Relaxed surfaces of MgHf3 (Pm-3m)

Miller indices refer to the conventional cell with roughly a = 4.4 Å. A slab's termination, or an adsorbate's site, needn't be the most stable one. Unless it was free, the lattice is the bulk crystal's, which may come from another functional.

A (100) slab (12 Hf and 4 Mg atoms), relaxed in r2SCAN with the first 8 atoms held:
16
Lattice="4.4231 0 0 0 4.4231 0 0 0 30.4808" pbc="T T F"
Hf 2.212 0 11.923
Hf 0 2.212 11.923
Mg 0 0 14.135
Hf 2.212 2.212 14.135
Hf 2.212 0 16.346
Hf 0 2.212 16.346
Mg 0 0 18.558
Hf 2.212 2.212 18.558
Hf 2.212 0 7.563
Hf 0 2.212 7.563
Hf 2.212 2.212 9.641
Mg 0 0 9.689
Hf 2.212 0 20.815
Hf 0 2.212 20.815
Hf 2.212 2.212 22.797
Mg 0 0 22.99

A (111) slab (18 Hf and 6 Mg atoms), relaxed in r2SCAN:
24
Lattice="6.2552 0 0 3.1276 5.4171 0 0 0 27.7683" pbc="T T F"
Mg 0 0 7.461
Hf 4.696 2.711 7.594
Hf 7.814 2.711 7.594
Hf 6.255 5.411 7.594
Hf 1.575 0.91 10.019
Hf 4.68 0.91 10.019
Hf 3.128 3.598 10.019
Mg 6.255 3.611 10.064
Mg 3.128 1.806 12.601
Hf 6.255 1.808 12.627
Hf 4.694 4.513 12.627
Hf 7.817 4.513 12.627
Hf 4.694 2.71 15.142
Hf 7.817 2.71 15.142
Hf 6.255 5.415 15.142
Mg 0 0 15.167
Hf 1.552 0.896 17.75
Hf 4.703 0.896 17.75
Hf 3.128 3.625 17.75
Mg 6.255 3.611 17.704
Hf 6.255 1.811 20.174
Hf 4.696 4.511 20.174
Hf 7.814 4.511 20.174
Mg 3.128 1.806 20.307

A (110) slab (15 Hf and 5 Mg atoms), relaxed in r2SCAN with the first 8 atoms held:
20
Lattice="4.4231 0 0 0 6.2552 0 0 0 29.0741" pbc="T T F"
Hf 2.212 1.564 12.191
Hf 2.212 4.691 12.191
Mg 0 0 13.755
Hf 0 3.128 13.755
Hf 2.212 1.564 15.319
Hf 2.212 4.691 15.319
Hf 0 0 16.883
Mg 0 3.128 16.883
Mg 0 0 7.471
Hf 0 3.128 7.674
Hf 2.212 1.64 9.111
Hf 2.212 4.615 9.111
Hf 0 0 10.507
Mg 0 3.128 10.659
Hf 2.212 1.552 18.465
Hf 2.212 4.703 18.465
Mg 0 0 20.037
Hf 0 3.128 20.032
Hf 2.212 1.635 21.441
Hf 2.212 4.62 21.441

A (221) slab (42 Hf and 14 Mg atoms), relaxed in r2SCAN:
56
Lattice="6.2552 0 0 0 18.7655 0 0 0 25.3205" pbc="T T F"
Hf 1.487 1.667 7.703
Hf 4.768 1.667 7.703
Mg 3.128 17.834 8.13
Mg 0 8.532 8.325
Hf 0 17.811 8.274
Hf 3.128 8.413 8.578
Hf 1.565 15.154 8.973
Hf 4.69 15.154 8.973
Hf 1.572 5.873 9.073
Hf 4.684 5.873 9.073
Mg 0 12.356 9.58
Hf 3.128 12.37 9.637
Hf 0 3.219 9.769
Mg 3.128 3.192 9.753
Hf 1.538 0.545 10.417
Hf 4.717 0.545 10.417
Hf 1.622 9.829 10.647
Hf 4.633 9.829 10.647
Mg 0 16.658 11.122
Hf 3.128 16.682 11.053
Hf 0 7.325 11.177
Mg 3.128 7.286 11.331
Hf 1.599 14.001 11.727
Hf 4.656 14.001 11.727
Hf 1.569 4.726 11.949
Hf 4.686 4.726 11.949
Mg 0 2.085 12.66
Hf 3.128 2.085 12.66
Hf 0 11.468 12.66
Mg 3.128 11.468 12.66
Hf 1.569 18.209 13.371
Hf 4.686 18.209 13.371
Hf 1.599 8.935 13.593
Hf 4.656 8.935 13.593
Mg 3.128 15.65 13.99
Hf 0 15.61 14.143
Mg 0 6.278 14.199
Hf 3.128 6.254 14.268
Hf 1.622 13.106 14.673
Hf 4.633 13.106 14.673
Hf 1.538 3.625 14.904
Hf 4.717 3.625 14.904
Hf 0 0.951 15.552
Mg 3.128 0.979 15.568
Mg 0 10.579 15.741
Hf 3.128 10.566 15.683
Hf 1.572 17.063 16.247
Hf 4.684 17.063 16.247
Hf 1.565 7.782 16.348
Hf 4.69 7.782 16.348
Hf 3.128 14.523 16.743
Hf 0 5.125 17.047
Mg 0 14.403 16.996
Mg 3.128 5.102 17.19
Hf 1.487 2.503 17.617
Hf 4.768 2.503 17.617
